Relaxed point defects in BeGeAsP (Cc)

Each is one defect in a periodic cell, named by the atoms that it adds and removes. Nearby atoms may have rearranged, and its site needn't be the most stable one. Unless it was free, the lattice is the bulk crystal's, which may come from another functional.

One Be vacancy (As12Be11Ge12P12, charge -2), loosely relaxed in r2SCAN:
47
Lattice="3.7375 -7.4854 -5.3055 3.7471 -7.4854 5.305 -7.4846 -7.4854 0.0005" pbc="T T T"
As 3.706 -8.204 -4.073
P -3.616 -12.312 -4.006
As -0.065 -12.071 -3.998
P 0.156 -8.506 -3.991
Ge -1.822 -15.895 -2.668
Be -1.901 -12.244 -2.678
Ge 1.962 -12.126 -2.663
Be 1.921 -8.482 -2.689
Ge -1.773 -8.373 -2.668
Ge 2.009 -4.597 -2.653
As -1.925 -10.407 -1.357
As 1.82 -6.645 -1.352
As -1.905 -17.902 -1.321
As 1.817 -14.141 -1.337
P -1.722 -13.953 -1.331
P -5.488 -10.182 -1.29
P 2.031 -10.188 -1.336
P -1.711 -6.459 -1.323
Ge -3.679 -6.603 -0.051
Be 3.752 -17.723 -0.01
Ge -3.643 -14.072 -0.003
Ge 3.887 -14.07 -0.041
Be 0.004 -13.976 -0.004
Ge 0.101 -10.326 -0.016
Be -3.738 -10.23 0.003
Be 3.758 -10.236 0.004
Be 0.016 -6.499 -0.005
Ge 0.105 -17.85 0.052
Ge 0.086 -2.816 0.059
As -0.071 -15.782 1.333
P 0.164 -12.249 1.306
As -3.79 -12.054 1.33
As 3.704 -12.062 1.323
P -3.599 -8.505 1.327
P 3.89 -8.507 1.332
As -0.06 -8.319 1.313
P 0.158 -4.787 1.33
Be 1.895 -12.237 2.641
Be -1.871 -15.933 2.695
Ge -1.752 -12.16 2.669
Be -1.872 -8.497 2.65
Ge 1.957 -8.344 2.669
Be 1.879 -4.801 2.681
As -2.026 -14.106 4.05
As 1.834 -10.399 3.961
P -1.728 -10.205 3.988
P 2.105 -6.483 4.031

One Be vacancy (As12Be11Ge12P12), loosely relaxed in r2SCAN:
47
Lattice="3.7375 -7.4854 -5.3055 3.7471 -7.4854 5.305 -7.4846 -7.4854 0.0005" pbc="T T T"
As 3.795 -8.164 -4.168
P -3.588 -12.3 -4.037
As -0.06 -12.06 -3.987
P 0.166 -8.503 -4.014
Ge -1.788 -15.874 -2.667
Be -1.914 -12.233 -2.675
Ge 1.962 -12.13 -2.665
Ge -1.772 -8.369 -2.655
Be 1.876 -8.448 -2.706
Ge 1.998 -4.636 -2.685
As -1.915 -10.411 -1.357
P 2.045 -10.192 -1.357
As 1.836 -6.661 -1.366
As -1.92 -17.907 -1.326
P 2.001 -17.677 -1.288
As 1.815 -14.142 -1.327
P -1.715 -13.942 -1.333
P -5.456 -10.232 -1.322
P -1.703 -6.453 -1.335
Ge 3.883 -14.059 -0.055
Be 3.741 -17.718 -0.005
Ge -3.634 -14.085 -0.001
Be -0.008 -13.94 0.005
Ge 0.088 -10.304 -0.004
Be -3.738 -10.227 0.003
Be 3.739 -10.224 -0.006
Ge -3.652 -6.61 0.01
Be 0.005 -6.477 -0.008
Ge 0.09 -2.833 0.019
Ge 0.07 -17.808 0.07
As -3.803 -12.067 1.328
As 3.701 -12.065 1.308
P -3.566 -8.533 1.34
P 3.882 -8.524 1.327
As -0.059 -8.3 1.319
P 0.162 -4.781 1.338
As -0.061 -15.735 1.354
P 0.132 -12.254 1.351
Be -1.911 -16.002 2.689
Be 1.859 -12.231 2.653
Ge -1.829 -12.137 2.728
Be -1.867 -8.488 2.663
Ge 1.949 -8.345 2.667
Be 1.871 -4.795 2.688
As 1.829 -10.406 3.954
P 2.14 -6.499 4.037
As -1.98 -14.22 4.075

One Be vacancy (As12Be11Ge12P12, charge +2), loosely relaxed in r2SCAN:
47
Lattice="3.7375 -7.4854 -5.3055 3.7471 -7.4854 5.305 -7.4846 -7.4854 0.0005" pbc="T T T"
As -0.05 -12.029 -3.998
P 0.133 -8.5 -3.981
As 3.689 -8.42 -3.998
Ge 2.158 -4.493 -2.842
Ge -1.798 -8.363 -2.667
Be 1.831 -8.437 -2.658
Ge -1.728 -15.881 -2.631
Ge 1.979 -12.1 -2.648
Be -1.551 -12.209 -2.408
As 1.863 -6.553 -1.451
As -1.933 -17.91 -1.313
As 1.835 -14.121 -1.325
P -1.737 -13.976 -1.3
As -1.947 -10.361 -1.311
P -5.448 -10.186 -1.348
P 2.003 -10.163 -1.342
P -1.748 -6.45 -1.327
P 1.933 -17.704 -1.204
Ge 0.105 -2.931 -0.074
Be 3.715 -17.694 -0.001
Ge -3.683 -14.059 -0.012
Ge 3.836 -14.044 0.048
Be 0.014 -13.936 -0.004
Ge 0.098 -10.318 0.004
Be -3.763 -10.227 0.005
Be 3.713 -10.238 -0.041
Ge -3.642 -6.593 0.049
Be 0 -6.441 -0.043
P 0.007 -21.4 0.066
Ge -0.03 -17.913 0.231
As -0.076 -15.758 1.319
P 0.13 -12.244 1.349
As -3.807 -12.046 1.317
As 3.739 -12.012 1.343
P -3.573 -8.525 1.339
P 3.891 -8.52 1.281
As -0.062 -8.3 1.315
P 0.172 -4.789 1.336
Be -1.897 -16.006 2.622
Ge 1.98 -8.452 2.597
Be 1.859 -12.236 2.657
Ge -1.814 -12.059 2.682
Be -1.892 -8.483 2.708
Be 1.917 -4.743 2.663
As -1.898 -14.187 3.912
As 1.793 -10.427 3.959
P 2.021 -6.531 3.952

One Be vacancy (As12Be11Ge12P12, charge -1, atomic moments summing to 0.6 μB), loosely relaxed in r2SCAN:
47
Lattice="3.7375 -7.4854 -5.3055 3.7471 -7.4854 5.305 -7.4846 -7.4854 0.0005" pbc="T T T"
As 3.749 -8.198 -4.111
P -3.6 -12.304 -4.023
As -0.062 -12.062 -3.989
P 0.158 -8.501 -4.005
Ge -1.796 -15.882 -2.667
Be -1.905 -12.241 -2.676
Ge 1.962 -12.13 -2.66
Be 1.896 -8.457 -2.702
Ge -1.769 -8.372 -2.659
Ge 2.001 -4.617 -2.678
As -1.922 -10.409 -1.357
As 1.826 -6.648 -1.359
As -1.913 -17.903 -1.326
P 2.003 -17.677 -1.297
As 1.814 -14.141 -1.328
P -1.723 -13.947 -1.328
P -5.474 -10.212 -1.306
P 2.04 -10.186 -1.349
P -1.708 -6.455 -1.329
Be 3.748 -17.721 -0.006
Ge -3.642 -14.078 0.001
Ge 3.885 -14.062 -0.05
Be -0.004 -13.956 0.002
Ge 0.093 -10.316 -0.014
Be -3.738 -10.229 0.003
Be 3.75 -10.234 -0.002
Ge -3.658 -6.603 -0.013
Be 0.011 -6.491 -0.006
Ge 0.087 -2.833 0.034
Ge 0.086 -17.827 0.062
As -0.062 -15.757 1.344
P 0.142 -12.25 1.335
As -3.803 -12.059 1.328
As 3.698 -12.065 1.316
P -3.579 -8.519 1.332
P 3.884 -8.517 1.327
As -0.057 -8.312 1.315
P 0.157 -4.787 1.335
Be 1.877 -12.234 2.647
Be -1.888 -15.979 2.684
Ge -1.801 -12.137 2.7
Be -1.865 -8.491 2.657
Ge 1.955 -8.343 2.668
Be 1.875 -4.799 2.686
As -1.983 -14.17 4.048
As 1.829 -10.401 3.956
P 2.123 -6.492 4.038

One Be vacancy (As12Be11Ge12P12, charge +1, atomic moments summing to 0.6 μB), loosely relaxed in r2SCAN:
47
Lattice="3.7375 -7.4854 -5.3055 3.7471 -7.4854 5.305 -7.4846 -7.4854 0.0005" pbc="T T T"
As -0.041 -12.059 -3.988
P 0.154 -8.527 -4.014
P -3.584 -12.105 -3.924
Ge -1.98 -15.945 -2.886
Ge 1.995 -12.155 -2.673
Be -1.816 -12.274 -2.632
Ge -1.778 -8.387 -2.648
Ge 1.918 -4.601 -2.612
Be 1.656 -8.512 -2.526
As -1.941 -17.889 -1.379
P -1.729 -14.028 -1.394
As -1.899 -10.415 -1.356
As 1.873 -6.662 -1.363
As 1.807 -14.156 -1.341
P -5.471 -10.189 -1.257
P 2.055 -10.227 -1.338
P -1.704 -6.468 -1.326
Ge 0.073 -17.738 -0.067
Be 3.778 -17.741 -0.024
Ge -3.593 -14.085 -0.021
Ge 3.816 -14.064 0.008
Be -0.018 -13.977 -0.015
Ge 0.101 -10.334 0.003
Be -3.703 -10.229 -0.022
Be 3.776 -10.237 -0.009
Be 0.03 -6.498 -0.016
Ge -3.586 -6.62 0.054
As -0.023 -21.654 0.235
Ge 0.173 -2.657 0.259
As -0.062 -15.772 1.349
P 0.163 -12.265 1.343
As -3.792 -12.058 1.292
As 3.677 -12.045 1.325
P -3.595 -8.548 1.325
P 3.898 -8.518 1.316
As -0.055 -8.308 1.318
P 0.176 -4.785 1.317
Ge -1.792 -12.065 2.634
Be -1.878 -8.502 2.641
Ge 1.978 -8.443 2.648
Be 1.899 -4.734 2.63
Be -1.892 -16.044 2.665
Be 1.897 -12.223 2.684
As -1.847 -14.155 3.941
P 1.967 -6.454 3.919
As 1.914 -10.393 4.046
P -1.697 -10.181 3.992
